Relaxed structures: R-3c TeO3(01-12) on P4/mmm TlAlF4(001)

1 cell of TeO3(01-12) on 2 of TlAlF4(001), with [01-1-1] along [110]; the film is strained by +4.9% and −1.1% in the plane and +0.4% along its normal. The learned potential PET-MAD placed the film on the substrate, for up to three pairs of terminations. DFT then relaxed up to 6 Å on each side of the interface, with the rest of the substrate held and the rest of the film rigid, and the same atoms of each slab alone.

The interface (6 Al, 24 F, 36 O, 12 Te and 6 Tl atoms), relaxed in r2SCAN+rVV10:
84
Lattice="3.623 3.623 0 -3.623 3.623 0 0 0 53.76" pbc="T T F"
Tl -3.619 3.625 6.561
F 1.804 1.823 7.45
F 1.816 5.413 7.452
F 0.002 1.495 9.224
Al -1.81 1.812 9.216
F -1.52 3.623 9.214
F 1.514 3.623 9.25
Al -1.81 5.435 9.215
F 0.002 5.756 9.207
F -1.814 1.827 10.982
F -1.799 5.423 10.982
Tl 0 0 12.352
Tl 0 3.623 12.352
F -1.812 1.812 13.711
F 1.811 1.812 13.711
Al -1.812 1.812 15.483
F 0 1.812 15.483
Al 1.811 1.812 15.483
F -1.812 3.623 15.483
F 1.812 3.623 15.483
F 0 5.434 15.483
F -1.812 1.812 17.255
F 1.811 1.812 17.255
Tl 0 0 18.615
Tl 0 3.623 18.615
F 1.631 5.232 20.011
F -1.596 5.612 20.006
F 0.041 1.577 21.497
F -1.575 3.588 21.526
Al -1.773 5.405 21.744
Al 1.849 5.385 21.75
F 1.656 3.578 21.992
F 0.037 5.566 21.995
F -1.492 1.978 23.484
F -1.998 5.133 23.505
Tl -1.097 3.674 24.898
O 0.503 6.489 25.642
O 0.566 1.577 26.901
O 1.908 3.846 26.911
Te 0.132 6.982 27.378
Te 0.128 3.386 27.482
O -0.379 5.202 27.925
O -1.669 2.915 27.976
O -0.223 0.328 29.189
O 0.732 2.994 29.226
O 0.789 5.358 30.519
O -1.48 4.016 30.552
Te -3.293 3.554 30.987
Te 0.335 3.558 31.011
O -0.118 1.751 31.487
O 2.148 3.09 31.451
O -2.751 3.149 32.79
O 0.009 4.163 32.788
O 0.995 1.93 34.092
O 2.348 4.211 34.126
Te -3.084 3.754 34.572
Te 0.538 3.754 34.572
O -1.273 3.293 35.015
O 0.085 5.577 35.05
O 0.211 0.743 36.352
O 1.074 3.351 36.353
O -1.072 4.414 37.689
O 1.197 5.755 37.656
Te -2.883 3.957 38.135
Te 0.741 3.957 38.135
O 0.287 2.156 38.614
O 2.553 3.495 38.578
O -2.346 3.554 39.917
O 0.413 4.568 39.915
O 1.4 2.335 41.219
O -0.87 0.993 41.252
Te -2.681 4.146 41.68
Te 0.948 4.153 41.75
O -0.874 3.68 42.201
O 0.473 5.977 42.235
O 0.504 1.147 43.444
O 1.506 3.768 43.595
O -0.674 4.753 44.815
O -1.92 2.502 44.872
Te -2.489 4.31 45.14
Te 1.16 4.305 45.475
O 3.07 3.766 45.831
O 0.774 2.401 45.916
O 0.802 4.782 47.168

The strained slab of R-3c TeO3(01-12) alone (36 O and 12 Te atoms), relaxed in r2SCAN+rVV10:
48
Lattice="3.623 3.623 0 -3.623 3.623 0 0 0 35.84" pbc="T T F"
O 0.491 6.554 7.13
O 0.515 1.679 8.412
O 1.852 3.923 8.499
Te 0.144 7.01 8.807
Te 0.164 3.39 9.148
O -0.382 5.191 9.423
O -1.642 2.961 9.468
O -0.187 0.29 10.702
O 0.772 2.944 10.847
O -1.449 3.989 12.11
O 0.809 5.331 12.075
Te -3.273 3.537 12.525
Te 0.359 3.54 12.604
O 2.172 3.073 13.021
O -0.093 1.734 13.057
O -2.727 3.131 14.36
O 0.033 4.145 14.358
O 1.019 1.912 15.662
O 2.372 4.194 15.696
Te -3.06 3.737 16.142
Te 0.562 3.737 16.142
O -1.248 3.275 16.585
O 0.109 5.559 16.62
O 0.235 0.725 17.922
O 1.098 3.334 17.924
O 1.222 5.738 19.226
O -1.048 4.396 19.259
Te -2.859 3.939 19.705
Te 0.765 3.939 19.705
O 2.577 3.478 20.148
O 0.311 2.139 20.184
O -2.322 3.536 21.487
O 0.438 4.55 21.485
O -0.846 0.976 22.823
O 1.424 2.317 22.789
Te -2.656 4.128 23.25
Te 0.972 4.135 23.32
O -0.85 3.662 23.771
O 0.498 5.96 23.805
O 0.528 1.129 25.014
O 1.53 3.751 25.166
O -1.896 2.484 26.442
O -0.65 4.736 26.386
Te -2.465 4.292 26.71
Te 1.184 4.287 27.045
O 3.094 3.748 27.401
O 0.798 2.383 27.486
O 0.826 4.765 28.738
